Relaxed structures from a DFT study of these cases:
- an O vacancy with added H near the interface of amorphous SiO2 on amorphous InGaZnO4 (model 2)
- an O vacancy near the interface of amorphous SiO2 on amorphous InGaZnO4 (model 2)

They can include metastable forms and reference structures, such as a clean host or a free molecule. Learned potentials proposed many of the starting structures, and made any amorphous part.

A periodic cell (Ga20HIn20O149Si35Zn20, charge +3), relaxed in r2SCAN:
245
Lattice="11 0 0 0 11 0 0 0 26.7144" pbc="T T T"
In 8.307 5.81 0.06
In 0.037 9.098 0.096
Zn 9.023 1.112 0.191
O 7.074 1.458 0.215
O 1.353 6.972 0.153
O 3.606 9.165 0.183
Zn 10.732 3.468 0.523
O 7.235 3.969 0.51
O 6.652 6.99 0.781
O 6.86 9.579 0.9
O 9.784 10.562 1.014
Ga 2.601 10.608 1.145
Zn 2.849 7.732 1.241
O 9.854 7.802 1.323
Zn 6.085 0.327 1.434
Zn 2.449 2.571 1.75
Zn 0.044 6.301 1.683
O 1.537 9.171 1.835
O 4.236 0.141 1.89
O 9.588 2.486 1.877
O 0.976 4.245 1.946
O 3.83 6.264 1.859
O 9.119 5.35 2.108
O 1.628 0.906 2.189
In 8.527 9.175 2.208
Zn 10.594 0.681 2.45
In 7.778 3.416 2.52
In 5.645 6.746 2.606
O 3.513 3.334 3.105
O 6.554 1.839 3.151
In 2.679 5.218 3.263
O 1.093 6.833 3.383
In 10.787 3.498 3.535
O 6.67 5.088 3.521
O 7.434 7.645 3.487
Ga 4.496 10.249 3.516
O 8.904 10.745 3.505
Ga 1.68 8.649 3.649
O 3.59 8.651 3.629
O 6.324 10.172 3.615
Ga 8.441 5.993 3.722
Zn 4.814 2.336 4.097
O 0.093 1.613 4.241
Ga 7.347 0.612 4.363
Zn 1.906 0.995 4.385
O 8.975 4.075 4.442
O 3.813 0.593 4.611
O 4.255 6.107 4.617
O 0.899 10.008 4.668
O 1.254 4.521 4.862
Zn 6.89 8.821 5.083
Zn 10.065 10.981 5.102
Ga 5.687 5.054 5.2
O 9.451 6.67 5.199
O 8.644 1.3 5.546
In 0.502 6.443 5.52
O 5.521 3.341 5.647
Ga 3.853 7.683 5.606
O 1.968 7.923 5.645
O 5.105 9.001 5.873
O 8.411 9.551 6.045
O 6.279 0.656 6.087
O 6.603 6.32 6.175
O 2.176 1.945 6.312
In 9.038 3.073 6.401
Ga 1.722 3.783 6.531
Ga 1.115 9.49 6.517
In 4.401 10.93 6.558
Ga 8.366 6.278 6.661
O 10.888 10.913 6.978
Zn 7.869 0.263 7.246
Zn 6.014 2.329 7.256
O -0.001 3.096 7.318
O 1.093 5.608 7.362
O 3.972 7.065 7.398
O 2.665 10.067 7.353
Ga 0.831 1.362 7.466
O 8.864 4.789 7.541
O 10.899 8.343 7.511
Ga 9.118 8.954 7.607
O 3.115 4.179 7.71
O 7.994 2.09 8.045
Zn 5.881 7.13 7.971
O 8.261 7.396 8.107
O 4.693 1.166 8.334
Ga 2.807 5.954 8.308
H 6.635 4.301 8.409
Zn 10.672 4.729 8.496
Zn 3.261 2.511 8.629
O 6.052 3.606 8.758
O 8.332 10.092 8.832
O 5.536 8.803 8.977
In 3.497 9.038 8.959
O 1.593 1.548 9.111
O 2.1 7.505 9.32
Ga 0.3 7.767 9.29
O 6.556 5.952 9.378
O 10.311 6.276 9.594
Ga 8.4 6.021 9.688
Ga 8.275 2.554 9.825
O 3.857 5.755 9.951
Ga 5.362 4.647 10.126
O 9.809 1.518 10.16
Zn 9.553 10.623 10.24
O 8.886 4.245 10.378
O 3.268 10.515 10.429
In 4.888 1.013 10.45
Ga 0.525 2.027 10.518
O 3.983 3.012 10.502
In 6.84 8.865 10.548
O 10.961 9.183 10.488
O 0.958 3.8 10.868
O 7.006 1.909 11.062
O 8.097 7.177 11.161
Ga 3.861 6.906 11.422
Ga 2.701 3.916 11.551
In 1.624 10.059 11.601
O 5.699 10.477 11.603
O 8.425 9.808 11.678
Zn 10.339 4.706 11.79
O 5.79 4.746 11.91
O 0.941 1.035 12.006
O 5.441 7.754 12.03
O 2.841 8.274 12.167
In 9.68 8.147 12.303
O 2.911 5.628 12.38
O 10.829 6.438 12.423
Zn 6.872 3.314 12.612
In 7.323 0.351 12.674
In 6.913 6.299 12.809
In 4.425 9.463 13.137
Zn 1.456 6.977 13.173
O 2.802 3.215 13.25
O 0.444 9.024 13.273
O 8.148 4.628 13.45
O 10.445 3.532 13.582
O 6.116 1.919 13.661
O 2.551 10.481 13.675
O 8.985 0.739 13.774
In 1.015 2.126 13.788
O 8.326 7.496 13.868
In 3.547 4.911 14.272
O 5.766 10.516 14.331
O 5.384 6.09 14.393
Si 1.234 9.883 14.422
Si 9.245 4.082 14.561
O 0.236 0.099 14.871
Si 5.642 1.032 14.945
O 2.24 6.477 15.005
Si 9.575 0.022 15.065
O 9.034 9.514 15.225
O 4.14 1.413 15.396
O 8.4 3.009 15.421
Si 8.268 8.109 15.372
O 4.131 8.185 15.4
O 1.692 2.578 15.623
Si 5.394 7.144 15.647
O 9.843 5.093 15.701
O 6.679 8.086 15.735
O 1.592 8.96 15.682
Si 2.622 7.751 15.963
O 6.656 1.223 16.19
Si 3.152 2.405 16.192
O 3.942 3.941 16.165
O 9.27 0.779 16.45
Si 8.098 1.884 16.537
O 8.981 7.324 16.564
O 5.117 6.209 16.932
Si 9.432 5.866 17.086
Si 4.71 4.726 17.443
O 2.707 7.548 17.538
O 3.077 2.008 17.724
O 5.979 3.863 17.852
O 8.223 5.128 17.863
O 8.138 2.487 18.026
O 10.59 6.111 18.18
O 0.7 0.845 18.446
Si 7.463 3.864 18.522
O 3.684 4.824 18.654
Si 1.961 1.82 18.866
Si 2.645 7.949 19.118
O 1.366 3.237 19.346
O 9.81 9.842 19.294
O 3.038 9.493 19.376
Si 10.843 0.076 19.604
O 1.176 7.573 19.639
Si 10.903 6.589 19.71
O 2.851 1.108 20.017
O 3.685 7.067 19.964
O 7.41 3.891 20.127
Si 3.839 5.479 20.145
O 9.976 1.174 20.448
O 9.753 7.477 20.443
Si 2.572 10.589 20.49
O 0.182 5.244 20.584
Si 9.312 9.022 20.649
O 0.976 10.445 20.591
Si 1.286 4.066 20.732
O 5.303 5.274 20.72
O 2.71 4.779 21.055
O 7.731 9.046 21.053
Si 6.525 4.464 21.363
Si 9.424 0.611 21.871
O 1.004 2.977 21.898
O 9.86 10.001 21.892
O 3.235 10.415 21.925
O 7.801 0.548 21.98
O 7.399 5.478 22.237
O 5.891 3.275 22.258
Si 7.279 10.017 22.3
O 5.693 9.848 22.41
O 10.062 1.546 23.028
Si 4.401 10.595 22.999
O 4.848 1.106 23.337
Si 0.471 2.317 23.255
O 8.839 7.404 23.412
O 9.651 5.007 23.463
Si 8.272 5.882 23.521
Si 5.323 2.614 23.595
O 7.893 9.746 23.797
O 1.413 1.252 24.073
O 3.981 3.345 24.216
O 0.468 3.497 24.367
O 0.967 6.034 24.443
Si 8.903 8.652 24.431
O 3.829 9.921 24.354
Si 10.786 4.931 24.573
O 6.477 2.753 24.751
O 7.516 5.618 24.901
O 10.353 9.131 24.894
O 3.195 7.375 25.014
O 5.605 8.394 25.45
Si 4.022 8.727 25.395
Si 2.102 6.314 25.555
Si 1.23 1.256 25.686
Si 3.513 3.47 25.746
O 8.182 8.146 25.848
O 2.833 4.912 26.004
O 10.211 4.979 26.131
O 10.792 1.787 26.241
O 2.397 2.344 26.318
O 1.547 10.797 26.312
Si 6.403 2.861 26.361
Si 6.742 8.344 26.564
O 4.799 3.102 26.706

A periodic cell (Ga20HIn20O149Si35Zn20, charge +3), relaxed in HSE06:
245
Lattice="11 0 0 0 11 0 0 0 26.7144" pbc="T T T"
In 8.354 5.666 0.014
In 10.976 9.191 0.035
O 1.362 6.901 0.143
O 3.635 9.168 0.116
Zn 9.054 1.209 0.207
O 7.054 1.416 0.189
Zn 10.871 3.481 0.537
O 7.277 3.896 0.552
O 6.748 6.862 0.734
O 6.843 9.427 0.885
Zn 5.939 0.111 0.965
O 9.755 10.624 0.999
Ga 2.601 10.561 1.129
Zn 2.87 7.708 1.156
O 9.938 7.953 1.362
Zn 0.075 6.442 1.707
O 4.278 0.101 1.823
O 3.925 6.301 1.772
O 1.615 9.118 1.847
Zn 2.56 2.495 1.851
O 9.642 2.514 1.859
O 1.144 4.095 1.964
O 9.277 5.411 2.066
O 1.691 0.847 2.2
In 8.539 9.232 2.217
Zn 10.613 0.685 2.467
In 7.878 3.417 2.592
In 5.756 6.683 2.561
O 3.665 3.36 3.115
In 2.802 5.212 3.159
O 6.656 1.964 3.35
O 1.24 6.77 3.364
O 7.542 7.666 3.427
In 10.923 3.457 3.537
O 6.857 5.116 3.528
Ga 4.601 10.337 3.489
O 8.953 10.781 3.511
Ga 8.591 6.049 3.687
Ga 1.768 8.618 3.66
O 3.668 8.76 3.739
O 6.394 10.194 3.768
O 0.136 1.568 4.234
Zn 4.924 2.421 4.221
Ga 7.427 0.656 4.405
Zn 1.928 0.852 4.446
O 9.146 4.078 4.425
O 4.49 6.209 4.387
O 3.914 0.628 4.622
O 0.961 9.946 4.705
O 1.396 4.442 4.896
O 9.662 6.691 5.144
Zn 7.011 8.774 5.105
Zn 10.077 10.887 5.144
Ga 5.826 5.21 5.217
Ga 3.951 7.691 5.496
O 8.711 1.288 5.637
In 0.675 6.33 5.565
O 2.063 7.858 5.632
O 5.589 3.533 5.736
O 5.252 8.895 6.043
O 8.556 9.491 6.045
O 6.855 6.459 6.094
O 6.282 0.811 6.25
O 2.141 1.713 6.322
In 9.19 3.123 6.391
Ga 1.809 3.554 6.495
Ga 1.216 9.415 6.547
Ga 8.593 6.398 6.646
In 4.496 10.874 6.558
O 4.21 6.564 7.006
O 10.896 10.795 7.018
Zn 7.913 0.379 7.31
Zn 6.118 2.562 7.31
O 2.764 9.983 7.338
O 0.115 3.04 7.355
O 1.316 5.578 7.443
Ga 0.801 1.256 7.536
O 9.173 4.903 7.459
O 0.065 8.317 7.612
Ga 9.302 9.045 7.649
O 3.191 3.837 7.679
Zn 5.846 7.366 7.738
O 8.056 2.303 8.014
Ga 3.091 5.664 8.092
O 8.415 7.452 8.145
H 6.852 5.016 8.367
O 4.483 0.715 8.605
Zn 10.886 4.764 8.619
Zn 3.229 2.275 8.799
O 8.367 10.163 8.789
O 6.666 5.694 9.026
O 5.449 8.776 8.968
O 5.902 3.121 9.147
O 1.547 1.329 9.199
In 3.6 9.719 9.232
Ga 0.565 7.856 9.404
Ga 8.585 6.146 9.637
O 2.41 7.89 9.604
O 10.514 6.386 9.654
Ga 8.336 2.704 9.811
O 3.89 5.744 9.77
O 9.814 1.561 10.023
Ga 5.292 4.569 10.087
O 8.986 4.383 10.302
Zn 9.525 10.68 10.268
In 5.311 1.469 10.45
Ga 0.489 2.027 10.539
In 6.8 8.965 10.475
O 10.937 9.243 10.529
O 3.818 3.031 10.614
O 0.876 3.829 10.752
O 3.265 10.625 11.034
Ga 3.514 7.127 11.117
O 7.961 7.199 11.05
O 7.286 2.048 11.217
O 5.834 10.68 11.364
Ga 2.567 3.992 11.57
O 8.404 9.816 11.658
O 5.846 4.799 11.803
Zn 10.318 4.758 11.832
O 5.225 7.897 11.771
In 1.414 10.117 11.794
O 0.733 1.114 12.094
O 2.854 5.727 12.211
In 9.559 8.163 12.324
O 2.644 8.32 12.328
O 10.72 6.495 12.5
In 7.312 0.368 12.692
Zn 6.915 3.435 12.695
In 6.673 6.455 12.727
In 4.238 9.721 12.779
Zn 1.345 7.103 13.234
O 2.549 3.415 13.308
O 0.244 9.091 13.407
O 6.016 1.98 13.545
O 8.036 4.789 13.548
O 10.293 3.568 13.561
O 8.902 0.708 13.847
O 8.091 7.619 13.8
O 2.352 10.56 13.797
In 0.867 2.178 13.861
O 5.562 10.598 14.131
In 3.4 5.089 14.215
O 5.209 6.262 14.336
Si 9.132 4.134 14.582
Si 1.083 9.925 14.557
Si 5.486 1.097 14.804
O 0.097 0.133 15.03
O 2.109 6.546 15.038
Si 9.453 0 15.157
O 4.009 1.546 15.252
O 8.934 9.489 15.298
O 8.295 3.018 15.402
Si 8.103 8.123 15.354
O 3.974 8.265 15.551
O 1.555 2.612 15.676
O 9.815 5.05 15.743
Si 5.239 7.256 15.652
O 6.534 8.18 15.747
O 1.424 8.976 15.8
Si 2.486 7.792 16.042
O 6.498 1.236 16.059
Si 3.055 2.489 16.139
O 3.81 4.034 16.124
O 9.066 0.758 16.51
Si 7.921 1.886 16.495
O 8.795 7.238 16.481
O 5.035 6.247 16.894
Si 9.36 5.86 17.084
Si 4.617 4.776 17.398
O 2.549 7.501 17.606
O 3.067 2.018 17.655
O 5.903 3.925 17.764
O 8.21 5.092 17.909
O 7.942 2.458 17.993
O 10.523 6.204 18.145
O 0.701 0.815 18.417
Si 7.352 3.863 18.49
O 3.66 4.838 18.666
Si 1.965 1.799 18.802
Si 2.573 7.919 19.174
O 1.352 3.202 19.295
O 9.853 9.801 19.265
O 2.974 9.46 19.415
Si 10.838 0.07 19.581
Si 10.842 6.563 19.703
O 1.131 7.523 19.751
O 2.878 1.091 19.935
O 3.654 7.058 19.991
O 7.279 3.877 20.09
Si 3.782 5.47 20.164
O 9.921 1.145 20.395
O 9.693 7.446 20.437
O 0.086 5.168 20.505
Si 2.557 10.61 20.483
Si 9.297 9.003 20.602
O 0.962 10.519 20.622
Si 1.225 4.026 20.676
O 5.204 5.245 20.828
O 2.614 4.782 21.029
O 7.712 9.053 20.969
Si 6.467 4.434 21.369
Si 9.404 0.584 21.829
O 0.974 2.92 21.835
O 9.827 9.974 21.853
O 3.225 10.499 21.923
O 7.787 0.529 21.965
O 7.386 5.429 22.219
Si 7.266 9.994 22.233
O 5.907 3.211 22.267
O 5.678 9.841 22.311
O 10.059 1.502 22.988
Si 4.42 10.576 22.968
Si 0.471 2.265 23.203
O 4.907 1.047 23.42
O 9.657 4.967 23.428
O 8.85 7.358 23.369
Si 8.28 5.841 23.483
Si 5.354 2.573 23.613
O 7.848 9.675 23.733
O 1.402 1.206 24.045
O 4.008 3.304 24.209
O 0.489 3.456 24.299
O 3.877 9.822 24.289
O 0.972 5.992 24.418
Si 8.898 8.621 24.365
Si 10.8 4.879 24.524
O 6.499 2.759 24.771
O 10.332 9.142 24.831
O 7.54 5.584 24.872
O 3.195 7.313 25.011
O 5.617 8.277 25.446
Si 4.046 8.653 25.351
Si 2.095 6.254 25.541
Si 1.246 1.241 25.658
Si 3.523 3.422 25.73
O 8.224 8.11 25.801
O 2.821 4.849 25.979
O 10.238 4.905 26.082
O 10.835 1.807 26.227
O 2.446 2.269 26.281
O 1.522 10.773 26.305
Si 6.406 2.844 26.377
Si 6.788 8.205 26.519
O 4.809 3.091 26.708

A periodic cell (Ga20HIn20O149Si35Zn20, charge +3), relaxed in HSE06:
245
Lattice="11 0 0 0 11 0 0 0 26.7144" pbc="T T T"
In 8.273 5.724 0.008
O 1.375 6.947 0.143
In 0.031 9.146 0.097
Zn 9.027 1.142 0.185
O 7.057 1.42 0.224
O 3.616 9.175 0.152
Zn 10.752 3.487 0.522
O 7.231 3.919 0.512
O 6.667 6.933 0.744
O 6.882 9.514 0.897
O 9.782 10.597 1.008
Ga 2.606 10.619 1.135
Zn 2.856 7.742 1.208
Zn 6.067 0.24 1.379
O 9.922 7.888 1.382
Zn 0.048 6.338 1.672
Zn 2.461 2.593 1.764
O 1.564 9.181 1.822
O 4.239 0.123 1.885
O 9.592 2.514 1.865
O 0.988 4.243 1.95
O 3.855 6.311 1.884
O 9.113 5.389 2.064
O 1.649 0.922 2.177
In 8.55 9.201 2.213
Zn 10.606 0.71 2.439
In 7.8 3.426 2.537
In 5.687 6.734 2.577
O 3.534 3.375 3.102
O 6.573 1.897 3.197
In 2.706 5.248 3.267
O 1.123 6.846 3.372
In 10.814 3.507 3.533
O 6.694 5.11 3.527
O 7.44 7.662 3.455
Ga 4.494 10.28 3.532
O 8.897 10.773 3.496
Ga 1.688 8.668 3.639
O 6.32 10.21 3.607
Ga 8.459 6.019 3.693
O 3.583 8.695 3.673
Zn 4.829 2.381 4.115
O 0.1 1.626 4.218
Ga 7.35 0.641 4.363
Zn 1.906 0.998 4.402
O 9.006 4.09 4.409
O 3.825 0.625 4.624
O 4.258 6.132 4.624
O 0.905 10.018 4.659
O 1.268 4.542 4.853
Zn 6.895 8.845 5.064
Zn 10.061 10.989 5.095
Ga 5.696 5.098 5.203
O 9.465 6.673 5.178
In 0.514 6.456 5.489
O 8.65 1.325 5.551
Ga 3.85 7.717 5.598
O 1.957 7.937 5.646
O 5.523 3.395 5.669
O 5.119 9.02 5.885
O 8.432 9.56 6.012
O 6.284 0.683 6.095
O 6.616 6.367 6.159
O 2.168 1.982 6.31
In 9.038 3.099 6.385
Ga 1.718 3.812 6.529
Ga 1.126 9.509 6.512
Ga 8.372 6.316 6.646
In 4.42 10.942 6.559
O 10.917 10.942 6.954
Zn 7.887 0.309 7.241
Zn 6.006 2.357 7.267
O 10.991 3.125 7.293
O 1.089 5.642 7.337
O 2.692 10.065 7.336
O 3.97 7.084 7.39
Ga 0.825 1.4 7.457
O 8.864 4.815 7.498
O 10.903 8.392 7.528
Ga 9.119 8.981 7.587
O 3.078 4.202 7.74
O 7.991 2.146 8.046
Zn 5.881 7.163 7.962
O 8.274 7.422 8.095
O 4.679 1.178 8.342
Ga 2.805 5.986 8.303
H 6.614 4.311 8.435
Zn 10.653 4.784 8.443
Zn 3.248 2.534 8.652
O 6.025 3.624 8.781
O 8.36 10.142 8.783
O 5.512 8.798 9.028
In 3.482 9.054 8.961
O 1.564 1.582 9.108
O 2.091 7.525 9.31
Ga 0.292 7.793 9.29
O 6.566 5.964 9.352
O 10.3 6.301 9.586
Ga 8.397 6.039 9.696
Ga 8.276 2.565 9.834
O 3.864 5.793 9.958
Ga 5.364 4.692 10.129
O 9.798 1.523 10.191
Zn 9.528 10.62 10.234
In 4.86 1.01 10.447
O 8.875 4.262 10.377
O 3.234 10.521 10.425
Ga 0.516 2.024 10.537
O 3.963 3.001 10.533
O 10.953 9.19 10.51
In 6.78 8.833 10.612
O 0.956 3.781 10.924
O 7.004 1.905 11.065
O 8.068 7.168 11.185
Ga 3.851 6.907 11.447
Ga 2.697 3.901 11.588
In 1.611 10.062 11.616
O 5.66 10.488 11.617
O 8.383 9.793 11.661
Zn 10.336 4.707 11.793
O 5.8 4.761 11.906
O 0.944 1.037 12.026
O 5.426 7.752 12.072
O 2.836 8.281 12.172
In 9.654 8.147 12.309
O 2.911 5.624 12.395
O 10.802 6.448 12.424
Zn 6.845 3.307 12.614
In 7.302 0.349 12.662
In 6.905 6.287 12.844
Zn 1.433 6.984 13.172
In 4.4 9.469 13.152
O 2.782 3.235 13.297
O 0.428 9.013 13.282
O 8.12 4.613 13.489
O 10.42 3.513 13.596
O 6.121 1.897 13.67
O 2.529 10.464 13.684
O 8.943 0.673 13.795
In 1 2.134 13.801
O 8.304 7.502 13.879
In 3.516 4.927 14.302
O 5.737 10.504 14.336
O 5.361 6.08 14.414
Si 1.213 9.873 14.431
Si 9.226 4.058 14.58
O 0.211 0.081 14.876
Si 5.636 1.016 14.949
O 2.218 6.483 15.011
Si 9.556 10.985 15.086
O 9.04 9.475 15.275
O 4.141 1.419 15.395
O 8.399 2.977 15.44
Si 8.249 8.086 15.394
O 4.115 8.172 15.418
O 1.681 2.534 15.638
O 9.837 5.061 15.717
Si 5.374 7.134 15.666
O 1.58 8.956 15.691
O 6.661 8.07 15.751
Si 2.605 7.748 15.973
O 6.647 1.192 16.195
Si 3.145 2.391 16.197
O 3.912 3.938 16.179
O 9.255 0.748 16.465
Si 8.085 1.85 16.548
O 8.944 7.276 16.574
O 5.095 6.197 16.945
Si 9.429 5.834 17.098
Si 4.704 4.71 17.448
O 2.687 7.532 17.543
O 3.086 1.987 17.726
O 5.986 3.854 17.815
O 8.245 5.085 17.892
O 8.116 2.448 18.037
O 10.595 6.108 18.174
O 0.714 0.828 18.452
Si 7.452 3.831 18.519
O 3.71 4.795 18.682
Si 1.974 1.8 18.868
Si 2.645 7.929 19.122
O 1.384 3.217 19.348
O 9.831 9.824 19.288
O 3.037 9.471 19.371
Si 10.857 0.059 19.605
Si 10.906 6.57 19.706
O 1.185 7.542 19.653
O 2.867 1.084 20.012
O 3.695 7.052 19.956
O 7.367 3.859 20.118
Si 3.84 5.469 20.163
O 9.982 1.153 20.438
O 9.763 7.464 20.435
Si 2.582 10.569 20.484
O 0.172 5.217 20.566
Si 9.325 9.008 20.636
O 0.989 10.435 20.594
Si 1.284 4.051 20.726
O 5.287 5.266 20.773
O 7.747 9.033 21.036
O 2.694 4.783 21.057
Si 6.525 4.451 21.367
Si 9.434 0.592 21.86
O 1.005 2.965 21.89
O 9.868 9.985 21.878
O 3.256 10.389 21.91
O 7.816 0.526 21.976
O 7.433 5.47 22.194
O 5.924 3.265 22.281
Si 7.301 9.995 22.289
O 5.716 9.831 22.391
O 10.069 1.531 23.013
Si 4.425 10.574 22.977
Si 0.471 2.308 23.244
O 4.862 1.087 23.311
O 9.669 5.002 23.441
O 8.858 7.387 23.399
Si 8.289 5.868 23.487
Si 5.337 2.586 23.595
O 7.907 9.717 23.785
O 1.41 1.249 24.069
O 3.998 3.319 24.208
O 3.863 9.9 24.33
O 0.466 3.489 24.351
O 0.983 6.017 24.436
Si 8.919 8.628 24.423
Si 10.795 4.926 24.556
O 6.477 2.704 24.764
O 7.511 5.587 24.849
O 10.358 9.114 24.9
O 3.206 7.368 25.002
Si 4.041 8.714 25.378
Si 2.117 6.304 25.543
O 5.619 8.369 25.45
Si 1.232 1.272 25.68
Si 3.522 3.46 25.731
O 8.204 8.102 25.834
O 2.864 4.908 25.98
O 10.203 4.976 26.104
O 10.8 1.806 26.234
O 2.4 2.352 26.303
O 1.545 10.815 26.309
Si 6.389 2.816 26.369
Si 6.766 8.293 26.548
O 4.795 3.084 26.702

A periodic cell (Ga20HIn20O149Si35Zn20, charge +1), relaxed in HSE06:
245
Lattice="11 0 0 0 11 0 0 0 26.7144" pbc="T T T"
O 4.745 3.077 0.016
O 1.349 6.932 0.107
O 3.576 9.126 0.134
In 10.998 9.155 0.142
Zn 8.951 1.157 0.249
O 6.942 1.349 0.31
O 7.216 3.859 0.548
Zn 10.673 3.451 0.57
O 6.664 6.858 0.748
O 6.886 9.439 0.907
O 9.732 10.603 1.021
Zn 2.822 7.696 1.24
Ga 2.591 10.561 1.153
Zn 5.984 0.085 1.401
O 9.909 7.926 1.462
Zn 0.022 6.337 1.64
Zn 2.322 2.638 1.715
O 9.512 2.435 1.808
O 3.938 6.282 1.78
O 1.514 9.154 1.805
O 0.926 4.162 1.949
O 9.091 5.411 2.017
O 4.2 10.973 1.971
O 1.594 0.908 2.122
In 8.55 9.275 2.29
Zn 10.533 0.787 2.471
In 7.926 3.505 2.622
In 5.724 6.711 2.629
O 3.388 3.398 3.075
O 1.219 6.733 3.168
In 2.822 5.365 3.29
O 6.6 2.134 3.41
O 7.465 7.735 3.44
O 6.825 5.142 3.624
Ga 1.59 8.513 3.631
O 3.483 8.63 3.638
O 6.392 10.365 3.569
O 8.958 10.893 3.553
Ga 8.577 6.136 3.675
Ga 4.543 10.153 3.704
In 0.113 3.621 3.778
Zn 4.759 2.405 3.98
Zn 1.908 0.757 4.145
O 0.222 1.677 4.291
Ga 7.366 0.769 4.43
O 9.237 4.17 4.402
O 3.808 0.662 4.519
O 4.473 6.265 4.475
O 0.933 9.964 4.601
O 1.554 4.647 5.132
O 9.568 6.861 5.102
Zn 6.891 8.818 5.12
Zn 10.074 0.129 5.178
Ga 5.803 5.149 5.291
Ga 3.816 7.772 5.539
O 4.646 3.681 5.631
O 1.864 7.767 5.615
O 5.009 9.234 5.6
O 8.644 1.442 5.651
In 0.418 6.298 6.139
O 6.71 6.622 6.074
O 8.34 9.689 6.065
O 6.166 1.054 6.199
Ga 2.828 3.664 6.178
H 7.033 4.076 6.177
O 2.5 1.861 6.455
In 9.136 3.281 6.452
Ga 1.165 9.499 6.458
In 4.257 0.25 6.55
Ga 8.45 6.461 6.592
O 0.057 0.006 6.894
O 4.086 6.81 7.127
Zn 6.163 2.85 7.179
O 9.646 5.223 7.183
O 2.773 9.903 7.243
Zn 7.785 0.504 7.295
Ga 0.939 1.502 7.449
O 10.948 3.032 7.477
O 10.93 8.426 7.468
Ga 9.166 9.11 7.585
O 2.87 4.229 7.901
Zn 5.875 7.085 7.956
O 8.002 2.428 8.089
O 8.36 7.52 8.097
O 1.077 6.129 8.177
Ga 2.968 6.071 8.38
O 4.472 0.629 8.616
Zn 0.031 4.529 8.781
O 8.364 10.284 8.762
Zn 3.308 2.568 8.859
O 5.42 3.146 8.941
O 6.872 5.624 8.92
O 5.529 8.711 8.931
O 1.671 1.443 9.133
In 3.672 9.661 9.129
Ga 0.597 7.851 9.235
Ga 8.556 6.217 9.606
O 2.515 7.81 9.554
Ga 8.536 2.726 9.814
O 4.106 5.827 9.848
Ga 5.601 4.716 9.902
O 9.916 1.569 10.149
O 9.304 4.439 10.105
O 10.232 6.998 10.108
Zn 9.707 10.647 10.137
O 0.293 9.517 10.171
In 5.29 1.447 10.386
In 6.888 9.001 10.408
Ga 0.648 2.004 10.519
O 3.704 2.748 10.806
O 0.956 3.848 10.771
O 3.422 10.512 11.004
O 7.299 2.159 11.093
O 7.825 7.163 11.069
Ga 3.63 7.112 11.181
O 5.984 10.709 11.312
O 8.582 9.761 11.548
Ga 2.662 3.946 11.635
O 5.929 4.777 11.713
In 1.524 10.114 11.709
O 5.265 7.932 11.848
Zn 10.438 4.709 11.867
O 0.881 1.115 12.086
In 9.616 7.961 12.114
O 2.933 5.69 12.241
O 2.667 8.269 12.323
In 7.48 0.396 12.532
Zn 6.905 3.427 12.671
O 10.726 6.349 12.748
In 6.672 6.448 12.722
In 4.308 9.691 12.767
Zn 1.384 7.075 13.212
O 0.27 9.069 13.278
O 2.539 3.424 13.393
O 6.137 1.907 13.514
O 8.066 4.745 13.544
O 10.311 3.478 13.572
O 8.933 0.685 13.84
O 8.143 7.591 13.754
O 2.403 10.515 13.767
In 0.91 2.117 13.875
O 5.601 10.536 14.128
In 3.415 5.072 14.251
O 5.24 6.204 14.354
Si 1.105 9.863 14.453
Si 9.159 4.088 14.572
Si 5.575 1.03 14.765
O 0.131 0.069 14.973
O 2.135 6.504 15.062
Si 9.492 10.951 15.13
O 4.112 1.533 15.234
Si 8.149 8.076 15.298
O 8.962 9.454 15.316
O 8.307 2.996 15.414
O 4.01 8.226 15.564
O 1.606 2.478 15.711
Si 5.275 7.216 15.653
O 6.579 8.125 15.724
O 1.433 8.925 15.718
O 9.855 4.98 15.754
O 6.565 1.16 16.047
Si 2.508 7.771 16.021
Si 3.121 2.417 16.134
O 3.834 3.986 16.143
O 8.817 7.178 16.442
O 9.145 0.741 16.484
Si 7.97 1.838 16.482
O 5.063 6.212 16.905
Si 9.383 5.815 17.066
Si 4.647 4.735 17.397
O 2.547 7.502 17.594
O 3.136 1.952 17.663
O 5.933 3.884 17.764
O 8.247 5.044 17.919
O 7.97 2.403 17.99
O 10.533 6.192 18.14
O 0.741 0.777 18.43
Si 7.383 3.811 18.486
O 3.687 4.799 18.666
Si 2.016 1.756 18.799
Si 2.591 7.891 19.162
O 1.404 3.162 19.294
O 9.878 9.771 19.286
O 2.988 9.432 19.407
Si 10.867 0.041 19.592
Si 10.859 6.534 19.696
O 1.159 7.481 19.755
O 2.912 1.053 19.953
O 3.683 7.03 19.965
O 7.283 3.819 20.089
Si 3.803 5.442 20.155
O 9.943 1.119 20.395
O 0.1 5.127 20.479
O 9.727 7.422 20.453
Si 2.584 10.571 20.492
Si 9.326 8.978 20.631
O 0.989 10.489 20.635
Si 1.247 3.995 20.669
O 5.218 5.204 20.825
O 2.626 4.771 21.021
O 7.744 9.018 21.015
Si 6.498 4.416 21.37
Si 9.422 0.569 21.834
O 0.988 2.905 21.837
O 9.861 9.963 21.867
O 3.264 10.413 21.917
O 7.806 0.496 21.971
O 7.432 5.458 22.143
O 5.967 3.237 22.337
Si 7.3 9.962 22.284
O 5.713 9.801 22.372
O 10.056 1.513 22.976
Si 4.437 10.55 22.988
Si 0.467 2.275 23.216
O 4.892 1.054 23.333
O 9.651 4.962 23.414
O 8.855 7.352 23.393
Si 8.275 5.835 23.458
Si 5.357 2.554 23.642
O 7.901 9.671 23.776
O 1.386 1.216 24.056
O 4.004 3.284 24.218
O 0.472 3.472 24.296
O 3.881 9.853 24.324
O 0.949 5.996 24.413
Si 8.908 8.584 24.436
Si 10.775 4.889 24.538
O 6.464 2.647 24.837
O 7.478 5.535 24.802
O 10.337 9.08 24.926
O 3.19 7.334 24.956
Si 4.031 8.663 25.38
Si 2.088 6.292 25.518
O 5.608 8.312 25.471
Si 1.194 1.249 25.675
Si 3.494 3.442 25.732
O 8.187 8.03 25.824
O 2.83 4.889 25.945
O 10.168 4.92 26.075
O 10.761 1.792 26.201
O 2.363 2.34 26.279
O 1.532 10.802 26.306
Si 6.339 2.761 26.449
Si 6.762 8.22 26.569
In 8.223 5.643 26.691
